Relaxed point defects in Sr6Sn2O (P21/c)

Each is one defect in a periodic cell, named by the atoms that it adds and removes. Nearby atoms may have rearranged, and its site needn't be the most stable one. Unless it was free, the lattice is the bulk crystal's, which may come from another functional.

Sr in place of one Sn atom (O6Sn11Sr37, charge +1, atomic moments summing to 0.7 μB), loosely relaxed in r2SCAN:
54
Lattice="7.4992 -7.4582 0.0003 0.0014 -7.4582 10.5681 -7.5006 -7.4582 -10.5684" pbc="T T T"
Sr 0.196 -14.816 -7.955
Sr -4.053 -11.229 -7.892
Sn -0.006 -11.236 -7.924
Sr -1.858 -9.371 -5.669
Sr -1.974 -12.945 -5.508
O -3.751 -11.048 -5.391
Sr -5.466 -9.22 -5.225
Sr -5.732 -12.773 -5.111
Sr 1.848 -12.878 -5.013
Sr 1.979 -9.323 -5.024
Sr -3.451 -10.936 -2.769
Sr 4.124 -11.165 -2.722
Sn -3.792 -7.383 -2.68
Sn 0.027 -18.555 -2.616
Sr -3.757 -14.911 -2.589
Sn -0.002 -11.14 -2.609
Sr -0.392 -7.543 -2.584
Sr -0.025 -14.994 -2.541
Sr 1.726 -5.606 -0.353
Sr 1.823 -12.995 -0.271
Sr 1.891 -9.212 -0.259
Sr 2.001 -16.615 -0.137
Sr -5.892 -12.961 -0.11
O 0.007 -7.464 -0.004
Sr 1.694 -1.843 0.006
O 0.16 -14.9 0.08
O 7.361 -7.465 0.103
Sr -1.859 -5.708 0.205
Sr 5.533 -5.747 0.212
Sr -1.638 -16.796 0.284
Sr -1.747 -13.116 0.282
Sr -1.685 -9.356 0.315
Sr 5.642 -9.335 0.315
Sr 0.393 -7.383 2.545
Sn 3.823 -14.994 2.626
Sn -3.789 -14.901 2.598
Sr 0.439 -14.849 2.585
Sn -0.001 -3.794 2.617
Sr 3.422 -11.295 2.693
Sr -4.089 -11.25 2.726
Sn 0.022 -11.222 2.67
Sn 3.774 -7.488 2.673
Sr 5.474 -13.135 5.017
Sr -1.882 -9.457 5.002
Sr 5.636 -9.521 5
Sr -1.995 -13.07 5.057
O 3.746 -11.333 5.198
O 3.746 -18.641 5.275
Sr 1.903 -9.466 5.331
Sr 1.846 -13 5.576
Sr 4.091 -11.308 7.807
Sn 3.732 -14.912 7.907
Sn 0.017 -11.155 7.915
Sr -0.365 -7.537 8.054

Sr in place of one Sn atom (O6Sn11Sr37, charge -1, atomic moments summing to 0.3 μB), relaxed in r2SCAN:
54
Lattice="7.4992 -7.4582 0.0003 0.0014 -7.4582 10.5681 -7.5006 -7.4582 -10.5684" pbc="T T T"
Sr 0.187 -14.823 -7.975
Sr -4.072 -11.212 -7.915
Sn -0.007 -11.211 -7.919
Sr -1.863 -9.374 -5.645
Sr -2.017 -12.935 -5.522
O -3.76 -11.018 -5.403
Sr -5.475 -9.217 -5.201
Sr -5.73 -12.789 -5.101
Sr 1.995 -9.294 -5.056
Sr 1.824 -12.859 -5.038
Sr 4.083 -11.14 -2.723
Sr -3.463 -10.972 -2.743
Sn -3.794 -7.374 -2.687
Sn 0.031 -18.555 -2.624
Sr -3.741 -14.886 -2.647
Sn 0.024 -11.107 -2.62
Sr -0.363 -7.526 -2.575
Sn 3.721 -7.452 -2.649
Sr -0.061 -14.974 -2.515
Sr 1.741 -5.603 -0.336
Sr 1.812 -12.99 -0.25
Sr 1.871 -9.205 -0.218
Sr 1.98 -16.638 -0.136
Sr -5.857 -12.969 -0.139
O -0.005 -7.457 0.007
Sr 1.724 -1.851 -0.046
O 0.172 -14.894 0.088
O 7.344 -7.472 0.11
Sr -1.692 -16.792 0.244
Sr -1.778 -13.107 0.247
Sr -1.849 -5.683 0.184
Sr 5.538 -5.727 0.226
Sr -1.718 -9.339 0.325
Sr 5.634 -9.315 0.315
Sn 3.799 -14.963 2.63
Sn -3.805 -14.891 2.616
Sr 0.398 -14.844 2.575
Sr 0.363 -7.356 2.57
Sn -0.023 -3.768 2.615
Sr 3.44 -11.302 2.698
Sr -4.089 -11.228 2.708
Sn 0.026 -11.234 2.664
Sn 3.756 -7.502 2.672
Sr -1.855 -9.464 5.007
Sr 5.612 -9.535 5.023
Sr 5.462 -13.158 5.063
Sr -2.021 -13.07 5.074
O 3.729 -11.341 5.201
O 3.736 -18.638 5.273
Sr 1.916 -9.42 5.334
Sr 1.832 -12.97 5.568
Sr 4.075 -11.266 7.834
Sn -0.019 -11.177 7.912
Sr -0.339 -7.529 8.042

Sr in place of one Sn atom (O6Sn11Sr37, charge -3, atomic moments summing to 0.3 μB), relaxed in r2SCAN:
54
Lattice="7.4992 -7.4582 0.0003 0.0014 -7.4582 10.5681 -7.5006 -7.4582 -10.5684" pbc="T T T"
Sr 0.227 -14.825 -7.977
Sr -4.05 -11.251 -7.898
Sn 0.012 -11.228 -7.907
Sr -1.824 -9.428 -5.635
Sr -2.018 -13.03 -5.5
O -3.735 -11.05 -5.394
Sr -5.449 -9.21 -5.227
Sr -5.714 -12.806 -5.085
Sr 2.037 -9.269 -5.074
Sr 1.802 -12.85 -5.049
Sr 4.066 -11.147 -2.732
Sr -3.463 -10.987 -2.744
Sn -3.777 -7.386 -2.656
Sn -0.038 -3.737 -2.667
Sn 0.013 -18.566 -2.639
Sr -0.074 -14.993 -2.572
Sr -3.73 -14.895 -2.558
Sn 0.04 -11.083 -2.642
Sr -0.342 -7.531 -2.58
Sn 3.733 -7.449 -2.633
Sr 1.799 -12.999 -0.256
Sr 1.73 -5.598 -0.309
Sr -5.843 -12.956 -0.158
Sr 1.897 -9.191 -0.197
Sr 1.983 -16.616 -0.148
O -0.008 -7.472 -0.003
Sr 1.749 -1.848 -0.031
O 0.17 -14.897 0.093
O 7.34 -7.492 0.095
Sr -1.679 -16.797 0.238
Sr -1.783 -13.123 0.238
Sr 5.535 -5.755 0.203
Sr -1.88 -5.721 0.169
Sr -1.703 -9.359 0.302
Sr 5.672 -9.344 0.31
Sn 3.8 -14.975 2.618
Sn -3.757 -14.906 2.584
Sr 0.387 -14.848 2.571
Sn 3.736 -7.513 2.618
Sr 0.345 -7.353 2.576
Sn 0.001 -3.78 2.641
Sr 3.456 -11.301 2.71
Sr -4.069 -11.232 2.706
Sn 0.036 -11.245 2.673
Sr -1.816 -9.478 5.018
Sr 5.458 -13.164 5.092
Sr -2.045 -13.105 5.084
Sr 5.644 -9.51 5.052
O 3.736 -11.339 5.203
O -3.75 -11.184 5.269
Sr 1.957 -9.369 5.346
Sr 1.819 -12.941 5.555
Sr 4.062 -11.257 7.855
Sr -0.319 -7.531 8.038

Sr in place of one O atom (O5Sn12Sr37, charge -4), loosely relaxed in r2SCAN:
54
Lattice="7.4992 -7.4582 0.0003 0.0014 -7.4582 10.5681 -7.5006 -7.4582 -10.5684" pbc="T T T"
Sr -5.67 -6.706 -8.342
Sr -0.932 -15.402 -7.91
Sn -0.07 -11.385 -7.888
Sr -3.861 -11.293 -7.926
Sr -2.065 -13.099 -5.414
Sr -1.716 -9.567 -5.366
Sr -5.474 -9.249 -5.373
O -3.761 -11.225 -5.302
O 3.695 -11.165 -5.298
Sr -5.705 -12.904 -5.224
Sr 1.754 -12.777 -5.121
Sr 2.035 -9.228 -4.998
Sn -0.019 -18.465 -2.895
Sn -3.746 -7.409 -2.866
Sn -3.722 -14.818 -2.756
Sr -3.582 -11.133 -2.779
Sr 3.967 -11.344 -2.737
Sn -0.004 -11.108 -2.715
Sr -0.202 -14.841 -2.591
Sr -0.279 -7.289 -2.619
Sr -6.073 -12.435 -0.379
Sr 2.186 -16.242 -0.286
Sr -5.241 -16.521 -0.221
Sr 6.03 -9.832 -0.168
Sr 2.124 -8.907 -0.187
O 0.058 -14.869 -0.076
Sr 1.406 -12.721 -0.066
O -0.114 -7.493 -0.056
Sr -1.461 -17.065 0.01
Sr -1.473 -9.614 0.012
Sr 1.342 -5.353 0.012
Sr 5.21 -5.984 0.094
Sr -2.237 -13.422 0.178
Sr -2.245 -6.051 0.161
Sr 0.277 -15.085 2.515
Sr 0.004 -7.529 2.598
Sn -3.001 -15.502 2.658
Sn 3.705 -14.88 2.745
Sn -0.034 -11.2 2.701
Sr 3.603 -11.072 2.658
Sr -4.016 -10.811 2.671
Sn 3.369 -7.364 2.737
Sn -0.187 -3.879 2.761
Sr -2.109 -13.15 4.874
Sr 5.423 -13.115 5.143
Sr 1.773 -12.909 5.238
Sr -1.859 -9.494 5.239
O 3.663 -11.206 5.283
Sr 1.977 -9.286 5.409
Sr 5.535 -9.559 5.505
Sn 0.04 -11.16 7.745
Sn 3.789 -14.924 7.805
Sr 3.726 -11.45 7.923
Sr -0.164 -7.431 7.958

Sn in place of one Sr atom (O6Sn13Sr35, charge -2, atomic moments summing to 0.6 μB), relaxed in r2SCAN:
54
Lattice="7.4992 -7.4582 0.0003 0.0014 -7.4582 10.5681 -7.5006 -7.4582 -10.5684" pbc="T T T"
Sr -1.669 -13.348 -10.001
Sn -0.099 -11.018 -7.861
Sr -3.974 -11.285 -7.842
Sn 0.956 -14.098 -7.695
Sr -1.811 -13.146 -5.615
Sr -1.89 -9.463 -5.438
Sr -5.584 -9.152 -5.448
O -3.74 -11.214 -5.339
O -3.763 -3.766 -5.272
Sr 1.977 -9.299 -5.171
Sr -5.634 -12.944 -5.088
Sr 1.899 -12.891 -4.744
Sr -3.574 -11.163 -2.813
Sn 0.035 -18.551 -2.749
Sr 4.173 -10.979 -2.672
Sr -0.345 -15.119 -2.555
Sn -3.751 -14.905 -2.641
Sn -0.066 -11.133 -2.604
Sn -3.772 -7.459 -2.646
Sr -0.256 -7.514 -2.555
Sn 0.029 -3.757 -2.632
Sr -5.905 -13.101 -0.395
Sr 1.722 -13.043 -0.304
Sr 1.952 -9.173 -0.18
Sr 1.813 -5.544 -0.216
Sr 1.901 -16.672 -0.144
O -0.017 -14.942 -0.041
O -0.002 -7.497 -0.02
Sr -5.66 -16.455 0.136
Sr -1.95 -13.221 0.088
Sr -1.751 -16.886 0.233
Sr -1.767 -9.394 0.217
Sr -1.865 -5.696 0.166
Sr 5.94 -9.274 0.604
Sr 0.245 -7.479 2.55
Sn 3.733 -14.963 2.592
Sr 0.242 -14.834 2.55
Sn -0.052 -11.293 2.573
Sn -3.503 -15.108 2.667
Sr -4.211 -11.504 2.702
Sr 3.342 -11.279 2.7
Sn 3.61 -7.538 2.699
Sn 0.042 -4.008 2.66
Sr -1.914 -9.512 4.825
Sr 5.713 -9.422 4.815
Sr 5.494 -13.073 5.054
Sr -1.988 -13.09 5.169
O 3.765 -11.181 5.248
Sr 2.049 -9.288 5.516
Sr 1.847 -12.919 5.567
Sn 3.607 -14.882 7.839
Sr 4.101 -11.159 7.878
Sr -0.494 -7.681 7.871
O -0.101 -7.526 10.147

Sn in place of one Sr atom (O6Sn13Sr35, charge -4), relaxed in r2SCAN:
54
Lattice="7.4992 -7.4582 0.0003 0.0014 -7.4582 10.5681 -7.5006 -7.4582 -10.5684" pbc="T T T"
Sr -1.708 -13.196 -9.697
Sr -4.413 -10.693 -7.87
Sn 0.174 -15.032 -6.927
Sr -2.178 -13.184 -5.819
Sr 1.817 -12.758 -5.438
O -3.852 -11.192 -5.385
Sr -1.733 -9.565 -5.45
Sr -2.028 -5.666 -5.44
Sr -5.3 -9.139 -5
Sn 0.058 -18.491 -2.812
Sn -3.63 -14.995 -2.76
Sr -3.779 -11.585 -2.796
Sr -0.227 -14.866 -2.743
Sn 0.034 -11.177 -2.725
Sr 3.976 -11.15 -2.704
Sn -3.699 -7.354 -2.649
Sr -0.077 -7.382 -2.645
Sn 0.031 -3.788 -2.648
Sr 1.782 -13.126 -0.296
Sr -1.791 -9.336 -0.291
Sr 1.774 -16.86 -0.224
O 0.015 -14.895 -0.186
Sr 1.981 -9.179 -0.22
O -0.019 -7.546 -0.151
Sr 1.834 -5.646 0.043
Sr -1.912 -13.204 0.102
Sr -1.836 -5.631 0.056
Sr -1.753 -16.791 0.176
Sr 6.093 -9.117 0.972
Sr -5.812 -13.546 1.092
Sn 3.739 -14.945 2.442
Sr -0.053 -7.761 2.446
Sr 0.279 -14.836 2.507
Sn 0.211 -18.257 2.619
Sn -0.059 -11.243 2.572
Sr 3.372 -11.218 2.644
Sn 3.34 -7.569 2.617
Sn -0.177 -4.305 2.593
Sn -3.219 -14.95 2.69
Sr -3.617 -10.891 2.683
Sr 5.337 -13.247 4.906
Sr 5.768 -9.668 4.984
Sr 1.676 -5.483 5.139
O 3.697 -11.257 5.212
Sr 2.098 -16.671 5.306
O -3.631 -11.082 5.267
Sr 1.771 -12.809 5.434
Sr -1.639 -9.533 5.416
Sr 2.116 -9.219 5.496
Sn 3.669 -14.856 7.788
Sr 4.124 -11.36 7.841
Sr -0.36 -6.981 8.124
Sr 1.785 -9.162 9.949
O 0.035 -7.448 10.422

Sn in place of one Sr atom (O6Sn13Sr35, charge -1, atomic moments summing to 0.3 μB), relaxed in r2SCAN:
54
Lattice="7.4992 -7.4582 0.0003 0.0014 -7.4582 10.5681 -7.5006 -7.4582 -10.5684" pbc="T T T"
Sr -1.686 -13.331 -10.057
Sn -0.011 -11.094 -7.86
Sr -4.038 -11.325 -7.837
Sn 0.856 -14.192 -7.653
Sr -1.859 -13.148 -5.578
Sr -1.891 -9.472 -5.448
Sr -5.564 -9.194 -5.361
O -3.757 -11.203 -5.328
O -3.743 -3.75 -5.272
Sr 1.994 -9.297 -5.162
Sr -5.661 -12.948 -5.061
Sr 1.908 -12.882 -4.778
Sr -3.561 -11.178 -2.782
Sn 0.034 -18.56 -2.706
Sr 4.172 -10.974 -2.662
Sn -3.765 -7.465 -2.665
Sr -0.344 -15.099 -2.557
Sn -3.75 -14.901 -2.645
Sn -0.064 -11.139 -2.619
Sr -0.257 -7.519 -2.554
Sr -5.87 -13.138 -0.362
Sr 1.736 -13.048 -0.333
Sr 1.808 -5.556 -0.253
Sr 1.896 -16.69 -0.175
Sr 1.951 -9.176 -0.191
O -0.023 -14.948 -0.03
O 0.003 -7.493 -0.025
Sr -5.681 -16.505 0.078
Sr -1.934 -13.205 0.082
Sr -1.755 -16.887 0.228
Sr -1.761 -9.378 0.2
Sr -1.855 -5.685 0.16
Sr 5.925 -9.256 0.61
Sr 0.284 -14.814 2.541
Sn -3.627 -15.006 2.649
Sn 3.744 -14.979 2.592
Sn -0.062 -11.291 2.568
Sr 0.251 -7.469 2.552
Sr -4.118 -11.392 2.7
Sr 3.334 -11.283 2.695
Sn 3.622 -7.523 2.698
Sn 0.035 -3.989 2.662
Sr 5.707 -9.441 4.819
Sr -1.871 -9.497 4.863
Sr 5.482 -13.082 5.046
Sr -1.987 -13.078 5.183
O 3.768 -11.179 5.243
Sr 2.053 -9.286 5.511
Sr 1.854 -12.908 5.574
Sn 3.614 -14.876 7.839
Sn 0.031 -11.21 7.924
Sr 4.102 -11.166 7.871
Sr -0.491 -7.669 7.87
O -0.092 -7.523 10.145

Sn in place of one Sr atom (O6Sn13Sr35, charge -3, atomic moments summing to 0.3 μB), relaxed in r2SCAN:
54
Lattice="7.4992 -7.4582 0.0003 0.0014 -7.4582 10.5681 -7.5006 -7.4582 -10.5684" pbc="T T T"
Sr -1.641 -13.353 -9.94
Sr -3.914 -11.246 -7.849
Sn 1.022 -14.008 -7.652
Sr -1.775 -13.148 -5.653
Sr -5.584 -9.125 -5.507
Sr -1.884 -9.466 -5.435
O -3.738 -11.212 -5.344
O 3.726 -11.227 -5.257
Sr 1.964 -9.299 -5.185
Sr -5.616 -12.939 -5.119
Sr 1.894 -12.882 -4.701
Sn 0.036 -18.559 -2.77
Sr -3.584 -11.159 -2.825
Sr 4.193 -10.971 -2.673
Sr -0.339 -15.126 -2.565
Sn -3.754 -14.91 -2.644
Sn -0.071 -11.113 -2.59
Sn -3.777 -7.46 -2.624
Sr -0.263 -7.512 -2.553
Sn 0.036 -3.762 -2.623
Sr -5.904 -13.092 -0.379
Sr 1.707 -13.044 -0.298
Sr 1.948 -9.177 -0.182
Sr 1.814 -5.55 -0.196
Sr 1.898 -16.67 -0.116
O -0.015 -14.938 -0.059
O -0.01 -7.508 -0.014
Sr -1.959 -13.231 0.098
Sr -1.75 -16.895 0.181
Sr -5.652 -16.446 0.182
Sr -1.777 -9.412 0.227
Sr -1.867 -5.705 0.161
Sr 5.944 -9.277 0.611
Sr 0.207 -14.853 2.542
Sn -3.412 -15.178 2.639
Sn 3.723 -14.942 2.596
Sn -0.041 -11.292 2.579
Sr 0.236 -7.484 2.55
Sn -0.174 -18.382 2.685
Sr -4.288 -11.564 2.715
Sr 3.347 -11.279 2.702
Sn 3.588 -7.553 2.697
Sn 0.039 -4.031 2.65
Sr -1.939 -9.526 4.801
Sr 5.718 -9.419 4.805
Sr -2.003 -13.101 5.138
Sr 5.505 -13.068 5.059
O 3.76 -11.188 5.248
Sr 2.043 -9.295 5.507
Sr 1.836 -12.923 5.552
Sn 3.607 -14.888 7.834
Sr 4.092 -11.168 7.878
Sr -0.477 -7.67 7.891
O -0.091 -7.524 10.176

Sn in place of one O atom (O5Sn13Sr36, charge -2), relaxed in r2SCAN:
54
Lattice="7.4992 -7.4582 0.0003 0.0014 -7.4582 10.5681 -7.5006 -7.4582 -10.5684" pbc="T T T"
Sn 0.103 -11.203 -7.825
Sr -4.218 -11.048 -7.804
Sr 0.73 -14.837 -7.694
Sr -2.071 -13.143 -5.651
Sr -1.734 -9.514 -5.56
Sr -2.09 -5.716 -5.435
O -3.72 -11.173 -5.291
O 3.737 -11.188 -5.275
Sr -5.723 -12.903 -5.026
Sr 1.78 -12.758 -4.916
Sr -5.355 -9.235 -4.901
Sn 0.029 -18.362 -2.792
Sn -3.568 -14.745 -2.835
Sr -3.258 -11.245 -2.778
Sr 4.036 -11.104 -2.683
Sn 3.431 -7.295 -2.686
Sr -0.27 -14.921 -2.609
Sn 0.079 -11.016 -2.598
Sr -0.327 -7.478 -2.577
Sn -3.768 -7.295 -2.629
Sr -5.064 -16.537 -0.476
Sr -5.786 -12.566 -0.493
Sr 2.094 -16.432 -0.23
Sr 1.594 -12.866 -0.212
Sr 1.973 -8.998 -0.189
Sr 1.431 -5.349 -0.241
O 0.046 -14.911 -0.004
O -0.072 -7.465 0.019
Sn 7.487 -7.46 0.008
Sr -2 -13.379 0.206
Sr -1.622 -9.51 0.225
Sr -2.119 -5.943 0.245
Sr -1.455 -17.026 0.257
Sr 5.758 -9.81 0.512
Sr 5.041 -5.839 0.489
Sn 3.744 -15.08 2.64
Sr 0.303 -14.898 2.592
Sn -0.105 -11.361 2.612
Sr 0.243 -7.458 2.624
Sn -3.454 -15.082 2.703
Sr -4.058 -11.27 2.7
Sr 3.231 -11.136 2.794
Sn 3.541 -7.632 2.846
Sn -0.05 -4.017 2.805
Sr 5.331 -13.142 4.917
Sr -1.804 -9.619 4.935
Sr 5.697 -9.474 5.039
O 3.695 -11.204 5.307
Sr 2.064 -16.663 5.451
Sr 1.709 -12.862 5.577
Sr 2.045 -9.235 5.665
Sr -0.751 -7.539 7.709
Sr 4.192 -11.327 7.82
Sn -0.128 -11.174 7.84

O in place of one Sr atom (O7Sn12Sr35, charge -2), relaxed in r2SCAN:
54
Lattice="7.4992 -7.4582 0.0003 0.0014 -7.4582 10.5681 -7.5006 -7.4582 -10.5684" pbc="T T T"
Sr 0.048 -15.101 -8.062
Sn -0.102 -11.276 -8.028
Sn -3.855 -7.522 -8.014
Sr -4.084 -11.316 -7.908
Sr -2.009 -9.425 -5.635
Sr -1.887 -13.103 -5.54
O -0.048 -14.951 -5.342
Sr 1.808 -13.136 -5.261
O -3.777 -11.229 -5.331
Sr -5.689 -9.345 -5.215
Sr 1.872 -9.448 -5.135
Sr -5.625 -13.033 -5.008
Sr -3.418 -11.179 -2.817
Sr 4.072 -11.202 -2.814
Sn -3.803 -7.47 -2.806
Sn -0.058 -18.613 -2.732
Sn -3.725 -14.971 -2.694
Sr -0.24 -14.874 -2.737
Sn 0.017 -11.218 -2.732
Sr -0.321 -7.469 -2.709
Sr 1.815 -16.723 -0.408
Sr 1.777 -5.661 -0.436
Sr -5.788 -13.149 -0.345
Sr 2.031 -9.214 -0.316
Sr 1.809 -13.07 -0.202
Sr 1.538 -1.93 -0.189
O -0.041 -14.971 -0.109
O -7.463 -14.874 -0.071
O 0.02 -7.433 -0.114
Sr -1.884 -16.859 0.031
Sr -1.88 -13.187 0.133
Sr -1.764 -9.254 0.139
Sr -1.755 -5.42 0.114
Sr 5.516 -6.003 0.186
Sr 0.269 -15.076 2.424
Sn 3.753 -14.927 2.494
Sn 0.016 -11.226 2.496
Sr 0.312 -7.397 2.472
Sr -4.167 -11.214 2.57
Sr 3.723 -10.925 2.57
Sn -0.006 -3.798 2.706
Sn 3.685 -7.429 2.753
Sr -1.967 -9.427 4.849
Sr -1.992 -13.045 4.914
Sr 5.554 -13.024 5.032
O -3.805 -11.238 5.127
Sr 1.9 -12.987 5.166
O 3.76 -11.169 5.169
Sr 5.652 -9.326 5.19
Sr 1.923 -9.369 5.424
Sn 3.572 -14.88 7.68
Sn 0.028 -11.307 7.709
Sr 3.96 -11.266 7.745
Sr -0.585 -7.808 8.068

O in place of one Sr atom (O7Sn12Sr35, charge -4), relaxed in r2SCAN:
54
Lattice="7.4992 -7.4582 0.0003 0.0014 -7.4582 10.5681 -7.5006 -7.4582 -10.5684" pbc="T T T"
Sr -6.085 -8.836 -9.642
Sr -1.259 -13.595 -9.386
Sr -4.002 -11.457 -7.833
Sr -1.782 -9.465 -5.589
Sr 1.725 -12.937 -5.402
Sr -2.042 -13.105 -5.26
O -3.722 -11.156 -5.316
Sr -5.404 -9.202 -5.321
Sr -2.047 -5.642 -5.272
Sr -5.754 -12.926 -5.084
Sn 0.134 -18.511 -2.772
Sr -3.544 -10.975 -2.781
Sr -0.223 -15.153 -2.689
Sn -3.653 -14.805 -2.679
Sn -0.004 -11.165 -2.685
Sr 3.835 -11.109 -2.745
Sn 3.623 -7.512 -2.686
Sn -3.78 -7.445 -2.65
Sr -0.214 -7.594 -2.55
Sn -0.167 -3.757 -2.59
Sr -5.655 -13.031 -0.538
O -7.297 -14.666 -0.413
Sr 1.773 -13.098 -0.334
Sr 1.892 -5.555 -0.224
Sr -1.847 -13.178 -0.054
Sr 1.789 -16.709 -0.048
O 0.007 -14.904 -0.032
Sr 1.838 -9.213 -0.034
O -0.052 -7.531 -0.032
Sr -1.808 -5.648 0.116
Sr -1.843 -9.311 0.164
Sr -1.861 -16.803 0.34
Sr 5.658 -9.326 0.32
O 6.878 -8.26 2.003
Sn 3.762 -14.953 2.606
Sr 0.203 -14.703 2.573
Sn -0.104 -11.226 2.57
Sr 0.077 -7.538 2.598
Sn 0.054 -4.224 2.638
Sn 0.153 -18.387 2.694
Sn -3.517 -14.871 2.743
Sr -3.871 -11.323 2.65
Sn 3.39 -7.469 2.729
Sr 3.317 -11.379 2.798
Sr 6.155 -8.993 4.02
Sr -1.81 -9.517 5.112
Sr 5.487 -12.948 5.153
O -3.761 -11.196 5.245
Sr 2.035 -16.715 5.261
O 3.608 -11.295 5.342
Sr 2.227 -9.202 5.477
Sr 1.793 -12.882 5.754
Sr 4.209 -10.965 7.88
Sr -0.386 -7.595 7.979

O in place of one Sr atom (O7Sn12Sr35, charge -3, atomic moments summing to 0.2 μB), loosely relaxed in r2SCAN:
54
Lattice="7.4992 -7.4582 0.0003 0.0014 -7.4582 10.5681 -7.5006 -7.4582 -10.5684" pbc="T T T"
Sr -6.104 -8.822 -9.587
Sr -1.277 -13.58 -9.413
O -0.619 -15.665 -8.475
Sr -4.015 -11.45 -7.86
Sr -1.76 -9.466 -5.584
Sr -2.066 -13.054 -5.309
Sr 1.789 -12.873 -5.344
O -3.719 -11.165 -5.328
Sr -5.353 -9.241 -5.314
Sr -2.042 -5.651 -5.274
Sr -5.78 -12.931 -5.092
Sn 0.146 -18.455 -2.804
Sr -3.528 -10.992 -2.781
Sn -3.596 -14.794 -2.73
Sn 0.008 -11.21 -2.721
Sr 3.855 -11.076 -2.733
Sn 3.621 -7.502 -2.684
Sn -3.809 -7.445 -2.682
Sr -0.201 -15.111 -2.623
Sr -0.214 -7.605 -2.557
Sn -0.174 -3.764 -2.589
Sr -5.655 -13.062 -0.577
O -7.305 -14.691 -0.407
Sr 1.793 -13.107 -0.322
Sr 1.899 -5.545 -0.249
Sr 1.781 -16.727 -0.042
O -0.006 -14.917 -0.041
Sr -1.836 -13.159 -0.024
Sr 1.836 -9.21 -0.038
O -0.057 -7.537 -0.045
Sr -1.799 -5.632 0.105
Sr -1.862 -9.3 0.172
Sr -1.88 -16.802 0.353
Sr 5.662 -9.306 0.377
Sn 3.758 -14.961 2.583
Sr 0.205 -14.709 2.574
Sr -3.881 -11.328 2.636
Sn -0.111 -11.229 2.553
Sr 0.076 -7.532 2.589
Sn 0.038 -4.219 2.64
Sn 0.145 -18.429 2.713
Sn 3.392 -7.465 2.732
Sn -3.538 -14.876 2.76
Sr 3.29 -11.405 2.794
Sr 6.109 -9.048 4.053
Sr -1.793 -9.538 5.094
Sr 5.456 -12.99 5.155
O -3.771 -11.211 5.242
Sr 2.066 -16.681 5.254
O 3.616 -11.288 5.33
Sr 2.229 -9.194 5.47
Sr 1.785 -12.862 5.765
Sr 4.227 -10.958 7.861
Sr -0.404 -7.653 7.981

O in place of one Sn atom (O7Sn11Sr36, charge -3, atomic moments summing to 0.3 μB), loosely relaxed in r2SCAN:
54
Lattice="7.4992 -7.4582 0.0003 0.0014 -7.4582 10.5681 -7.5006 -7.4582 -10.5684" pbc="T T T"
O -7.472 -7.472 -10.558
Sr -1.69 -13.111 -10.217
Sr 0.52 -14.946 -8.064
Sn 0.054 -11.18 -7.852
Sr -4.163 -11.105 -7.782
Sr -1.836 -12.938 -5.595
Sr -1.899 -9.274 -5.633
O -3.712 -11.028 -5.306
Sr 1.994 -9.393 -5.071
Sr 1.882 -13.029 -4.877
Sr -5.613 -9.347 -4.823
Sr -5.394 -13.058 -4.674
Sr 4.177 -11.14 -2.737
Sn 0.162 -10.997 -2.663
Sr -3.103 -10.908 -2.745
Sn -3.551 -7.409 -2.708
Sn 0.006 -18.726 -2.649
Sr -3.005 -14.964 -2.604
Sn 3.721 -7.504 -2.642
Sr -0.18 -7.426 -2.585
Sn 0.054 -3.794 -2.649
O -5.397 -14.949 -2.459
Sr -5.551 -13.156 -0.553
Sr 1.783 -13.18 -0.554
Sr 1.786 -16.663 -0.532
Sr 1.893 -9.278 -0.223
Sr 1.866 -5.616 -0.187
O 0.098 -7.435 0.035
O 0.135 -14.924 0.205
Sr -1.788 -5.676 0.247
Sr -1.588 -13.056 0.336
Sr 5.768 -9.288 0.271
Sr -1.727 -9.233 0.325
Sr -1.579 -16.788 0.368
Sn -3.644 -14.866 2.494
Sr 0.59 -14.879 2.578
Sr 0.513 -7.46 2.647
Sn 3.866 -7.466 2.625
Sn 0 -3.759 2.601
Sn 3.923 -14.943 2.67
Sr -4.112 -11.229 2.657
Sn 0.054 -11.175 2.664
Sr 3.418 -11.2 2.712
Sr 5.702 -13.015 4.924
Sr -1.939 -13.023 4.997
Sr -1.813 -9.428 4.99
Sr 5.683 -9.439 4.973
O 3.834 -11.305 5.218
O -3.702 -11.204 5.26
Sr 1.954 -12.96 5.505
Sr 2.089 -9.312 5.84
Sr 4.239 -11.534 7.809
Sr -0.334 -7.448 7.984
Sr 1.901 -9.198 10.02
